Relaxed structures: I4/mmm BaO2(001) on I-42d MgGeAs2(001)

5 cells of BaO2(001) on 2 of MgGeAs2(001), with [2-10] along [110]; the film is strained by −0.8% and −0.8% in the plane and +0.7% along its normal. The learned potential PET-MAD placed the film on the substrate, for up to three pairs of terminations. DFT then relaxed up to 6 Å on each side of the interface, with the rest of the substrate held and the rest of the film rigid, and the same atoms of each slab alone.

The interface (32 As, 30 Ba, 16 Ge, 16 Mg and 60 O atoms), relaxed in r2SCAN+rVV10:
154
Lattice="5.9442 5.9442 0 -5.9442 5.9442 0 0 0 56" pbc="T T F"
As -2.262 4.065 6.708
As 3.683 4.065 6.708
Mg -0.21 3.307 8.051
Mg -0.21 9.251 8.051
Ge -2.625 5.505 8.417
Ge 3.319 5.505 8.417
As -1.395 7.302 9.491
As 4.549 7.302 9.491
As -4.507 4.604 9.6
As 1.437 4.604 9.6
Mg -2.969 8.871 10.929
Mg 2.975 8.871 10.929
Ge 0.002 0.025 11.002
Ge 0.002 5.969 11.002
As 1.339 1.486 12.357
As -1.339 4.458 12.357
As 1.339 7.43 12.357
As -1.339 10.402 12.357
Ge 0 2.972 13.741
Mg -2.972 5.944 13.741
Mg 2.972 5.944 13.741
Ge 0 8.916 13.741
As -1.486 1.633 15.125
As 1.486 4.311 15.125
As -1.486 7.577 15.125
As 1.486 10.255 15.125
Mg 0 0 16.509
Ge -2.972 2.972 16.509
Ge 2.972 2.972 16.509
Mg 0 5.944 16.509
As -1.633 4.458 17.893
As 4.311 4.458 17.893
As -4.311 7.43 17.893
As 1.633 7.43 17.893
Mg 0 2.972 19.277
Ge -2.972 5.944 19.277
Ge 2.972 5.944 19.277
Mg 0 8.916 19.277
As -4.458 4.605 20.66
As 1.486 4.605 20.66
As -1.486 7.283 20.66
As 4.458 7.283 20.66
Ge 0 0 22.044
Mg -2.972 2.972 22.044
Mg 2.972 2.972 22.044
Ge 0 5.944 22.044
As -1.426 4.504 23.403
As 1.347 7.442 23.413
As -1.336 10.379 23.393
As 1.322 1.507 23.514
Mg 3.172 6.12 24.721
Ge -0.136 3.032 24.825
Ge 0.038 8.942 24.798
Mg -3.006 5.872 24.952
As 1.599 4.453 25.911
As -1.398 1.613 26.322
As -1.291 7.492 26.259
As 1.579 9.985 26.336
Ge -3.281 8.534 26.919
Mg -5.526 6.074 27.392
Ge 2.634 8.202 27.813
As 1.762 5.849 27.961
Mg -0.661 6.516 28.737
As -3.968 7.597 28.982
O -2.474 6.705 29.322
O 0.052 6.368 30.565
O -1.373 2.847 30.748
O 0.899 9.971 30.699
O 3.32 5.226 30.764
Ba 0.976 3.997 31.53
Ba -2.708 5.184 31.543
Ba 2.208 7.634 31.469
Ba -1.518 8.805 31.503
Ba -0.25 0.471 31.577
O -0.321 6.451 32.002
O -3.843 7.583 32.026
O -1.394 2.859 32.237
O 0.876 9.948 32.188
O 3.329 5.226 32.253
O -0.264 0.444 34.147
O 0.926 4.064 34.142
O -2.606 5.2 34.142
O 2.116 7.591 34.139
O -1.416 8.767 34.138
Ba -3.82 7.594 34.757
Ba -1.432 2.832 34.898
Ba 3.314 5.21 34.898
Ba -0.246 6.409 34.897
Ba 0.939 9.969 34.89
O -0.249 0.459 35.618
O 0.94 4.026 35.618
O -2.627 5.214 35.618
O 2.128 7.592 35.618
O -1.438 8.781 35.618
O -1.438 2.837 37.556
O 3.317 5.214 37.556
O -0.249 6.403 37.556
O -3.816 7.592 37.556
O 0.94 9.97 37.556
Ba -0.249 0.46 38.302
Ba 0.939 4.026 38.302
Ba -2.627 5.215 38.302
Ba 2.128 7.593 38.302
Ba -1.438 8.781 38.302
O -1.438 2.837 39.048
O 3.317 5.214 39.048
O -0.249 6.403 39.048
O -3.816 7.592 39.048
O 0.94 9.97 39.048
O -0.249 0.459 40.986
O 0.94 4.025 40.986
O -2.627 5.214 40.986
O 2.128 7.592 40.986
O -1.438 8.781 40.986
Ba -1.438 2.837 41.732
Ba 3.317 5.215 41.732
Ba -0.249 6.404 41.732
Ba -3.816 7.593 41.732
Ba 0.94 9.97 41.732
O -0.249 0.459 42.478
O 0.94 4.026 42.478
O -2.627 5.214 42.478
O 2.128 7.592 42.478
O -1.438 8.781 42.478
O -1.438 2.837 44.416
O 3.317 5.214 44.416
O -0.249 6.403 44.416
O -3.816 7.592 44.416
O 0.94 9.97 44.416
Ba -0.254 0.456 45.15
Ba 0.935 4.022 45.15
Ba -2.631 5.211 45.15
Ba 2.124 7.589 45.15
Ba -1.443 8.778 45.15
O -1.441 2.838 45.896
O 3.314 5.216 45.896
O -0.252 6.405 45.896
O -3.819 7.594 45.896
O 0.937 9.971 45.896
O -0.254 0.453 47.811
O 0.935 4.02 47.811
O -2.632 5.209 47.811
O 2.123 7.586 47.811
O -1.443 8.775 47.811
Ba -1.443 2.827 48.547
Ba 3.312 5.205 48.547
Ba -0.254 6.393 48.547
Ba -3.821 7.582 48.547
Ba 0.935 9.96 48.547
O -0.252 0.451 49.305
O 0.937 4.018 49.305
O -2.63 5.207 49.305
O 2.125 7.584 49.305
O -1.441 8.773 49.305

The strained slab of I4/mmm BaO2(001) alone (30 Ba and 60 O atoms), relaxed in r2SCAN+rVV10:
90
Lattice="5.9442 5.9442 0 -5.9442 5.9442 0 0 0 32" pbc="T T F"
O -1.452 2.82 6.699
O 3.303 5.198 6.699
O -0.263 6.387 6.699
O -3.829 7.575 6.699
O 0.926 9.953 6.699
Ba -0.263 0.442 7.47
Ba 0.926 4.008 7.47
Ba -2.641 5.197 7.47
Ba 2.115 7.575 7.47
Ba -1.452 8.764 7.47
O -1.452 2.821 8.19
O 3.303 5.198 8.19
O -0.263 6.387 8.19
O -3.83 7.576 8.19
O 0.925 9.954 8.19
O -0.262 0.446 10.121
O 0.927 4.013 10.121
O -2.64 5.202 10.121
O 2.116 7.58 10.121
O -1.451 8.768 10.121
Ba -1.451 2.823 10.86
Ba 3.305 5.201 10.86
Ba -0.262 6.39 10.86
Ba -3.828 7.578 10.86
Ba 0.927 9.956 10.86
O -0.261 0.446 11.601
O 0.928 4.013 11.601
O -2.639 5.202 11.601
O 2.117 7.579 11.601
O -1.45 8.768 11.601
O -1.45 2.824 13.539
O 3.306 5.202 13.539
O -0.261 6.39 13.539
O -3.827 7.579 13.539
O 0.928 9.957 13.539
Ba -0.261 0.447 14.285
Ba 0.928 4.014 14.285
Ba -2.639 5.202 14.285
Ba 2.117 7.58 14.285
Ba -1.45 8.769 14.285
O -1.45 2.824 15.031
O 3.306 5.202 15.031
O -0.261 6.391 15.031
O -3.827 7.579 15.031
O 0.928 9.957 15.031
O -0.261 0.446 16.969
O 0.928 4.013 16.969
O -2.638 5.202 16.969
O 2.117 7.579 16.969
O -1.45 8.768 16.969
Ba -1.45 2.825 17.715
Ba 3.306 5.202 17.715
Ba -0.261 6.391 17.715
Ba -3.828 7.58 17.715
Ba 0.928 9.958 17.715
O -0.261 0.446 18.461
O 0.928 4.013 18.461
O -2.639 5.202 18.461
O 2.117 7.579 18.461
O -1.45 8.768 18.461
O -1.45 2.824 20.399
O 3.306 5.202 20.399
O -0.261 6.39 20.399
O -3.827 7.579 20.399
O 0.928 9.957 20.399
Ba -0.265 0.443 21.133
Ba 0.923 4.01 21.133
Ba -2.643 5.199 21.133
Ba 2.112 7.576 21.133
Ba -1.454 8.765 21.133
O -1.453 2.826 21.878
O 3.303 5.204 21.878
O -0.264 6.392 21.878
O -3.83 7.581 21.878
O 0.925 9.959 21.878
O -0.266 0.441 23.794
O 0.923 4.007 23.794
O -2.644 5.196 23.794
O 2.112 7.574 23.794
O -1.455 8.763 23.794
Ba -1.455 2.814 24.529
Ba 3.301 5.192 24.529
Ba -0.266 6.381 24.529
Ba -3.832 7.57 24.529
Ba 0.923 9.947 24.529
O -0.264 0.439 25.288
O 0.925 4.005 25.288
O -2.641 5.194 25.288
O 2.114 7.572 25.288
O -1.453 8.761 25.288
